Relaxed surfaces of Cd2ZnS3 (Cmc21)

Miller indices refer to the conventional cell with roughly a = 12.1 Å, b = 7.0 Å, c = 6.6 Å. A slab's termination, or an adsorbate's site, needn't be the most stable one. Unless it was free, the lattice is the bulk crystal's, which may come from another functional.

A (110) slab (8 Cd, 12 S and 4 Zn atoms), relaxed in r2SCAN+rVV10:
24
Lattice="6.5411 0 0 0 6.9729 0 0 0 24.7095" pbc="T T F"
S 5.578 6.553 7.088
S 2.564 4.075 7.153
Cd 0.224 4.505 7.729
Zn 3.51 6.018 7.748
S 2.475 0.461 9.225
Cd 6.455 0.58 9.214
Cd 3.213 2.898 9.272
S 5.759 2.996 9.474
S 5.758 6.261 11.317
S 2.293 3.956 11.425
Zn 6.492 4.045 11.43
Cd 3.213 6.32 11.399
Cd 6.483 0.645 13.31
Zn 3.221 2.92 13.28
S 5.563 3.009 13.285
S 2.487 0.705 13.393
S 2.488 3.97 15.236
Cd 6.484 4.067 15.437
Cd 3.185 6.385 15.495
S 5.746 6.505 15.485
Zn 0.239 0.947 16.961
Cd 3.494 2.46 16.981
S 2.308 0.412 17.622
S 5.834 2.891 17.557

A (100) slab (8 Cd, 12 S and 4 Zn atoms), relaxed in r2SCAN+rVV10 with the first 8 atoms held:
24
Lattice="6.5411 0 0 0 6.9766 0 0 0 24.5635" pbc="T T F"
Cd 0.003 1.191 11.259
S 2.538 1.232 11.336
S 5.809 5.745 11.336
Cd 3.273 5.786 11.259
Zn 3.271 2.369 13.228
S 5.605 2.476 13.228
S 2.335 4.5 13.228
Zn 0.001 4.607 13.228
S 2.361 1.096 7.079
S 5.632 5.88 7.079
Zn 0.225 0.746 7.652
Zn 3.496 6.23 7.652
S 5.794 2.247 9.08
Cd 3.237 2.29 9.106
S 2.523 4.73 9.08
Cd 6.507 4.687 9.106
S 2.523 1.253 15.124
S 5.794 5.724 15.124
Cd 6.506 1.184 15.252
Cd 3.235 5.793 15.252
Cd 3.576 2.701 16.891
Cd 0.306 4.276 16.891
S 5.871 2.109 17.503
S 2.6 4.867 17.503

A (010) slab (12 Cd, 18 S and 6 Zn atoms), relaxed in r2SCAN+rVV10:
36
Lattice="6.5411 0 0 0 12.0751 0 0 0 22.8213" pbc="T T F"
S 5.614 0 7.034
S 5.865 4.153 7.196
S 5.865 7.922 7.196
Zn 3.589 0 7.891
Cd 3.568 4.052 7.932
Cd 3.568 8.023 7.932
Cd 6.438 1.984 8.317
Cd 6.438 10.091 8.317
Zn 6.43 6.038 8.386
S 2.466 1.884 8.505
S 2.466 10.191 8.505
S 2.264 6.038 8.695
S 5.514 6.038 10.592
S 5.731 1.889 10.816
S 5.731 10.186 10.816
Zn 3.179 6.038 10.871
Cd 3.19 1.966 10.975
Cd 3.19 10.109 10.975
Cd 6.461 4.071 11.846
Cd 6.461 8.004 11.846
Zn 6.449 0 11.95
S 2.46 4.148 12.005
S 2.46 7.927 12.005
S 2.244 0 12.229
S 5.534 0 14.127
S 5.737 4.153 14.316
S 5.737 7.922 14.316
Zn 3.16 0 14.436
Cd 3.168 4.054 14.504
Cd 3.168 8.021 14.504
Cd 0.298 1.986 14.889
Zn 0.319 6.038 14.931
Cd 0.298 10.089 14.889
S 2.594 1.885 15.625
S 2.594 10.19 15.625
S 2.344 6.038 15.788

A (310) slab (12 Cd, 18 S and 6 Zn atoms), relaxed in r2SCAN+rVV10:
36
Lattice="6.5411 0 0 0 12.0817 0 0 0 22.7936" pbc="T T F"
S 2.603 11.079 6.984
S 2.603 3.143 7.181
S 2.338 6.911 7.231
Cd 0.35 11.044 7.846
Cd 0.303 3.12 7.91
Zn 0.259 6.99 7.955
Zn 3.148 5.059 8.327
Cd 3.169 9.017 8.293
Cd 3.184 1.009 8.366
S 5.54 5.166 8.484
S 5.735 8.931 8.494
S 5.738 1.012 8.68
S 2.429 5.016 10.596
S 2.269 0.862 10.798
S 2.46 9.195 10.791
Zn 6.469 0.964 10.916
Cd 6.433 5.031 10.903
Cd 6.462 9.112 10.958
Cd 3.191 2.961 11.835
Cd 3.162 7.042 11.891
Zn 3.198 11.109 11.877
S 5.731 2.878 12.002
S 5.54 11.211 11.995
S 5.699 7.057 12.198
S 2.468 11.061 14.113
S 2.465 3.142 14.3
S 2.269 6.906 14.31
Cd 6.454 11.064 14.428
Cd 6.439 3.056 14.5
Zn 6.418 7.014 14.466
Zn 3.53 5.082 14.838
Cd 3.62 1.029 14.948
Cd 3.573 8.953 14.884
S 5.609 5.162 15.563
S 5.874 8.93 15.612
S 5.873 0.994 15.809
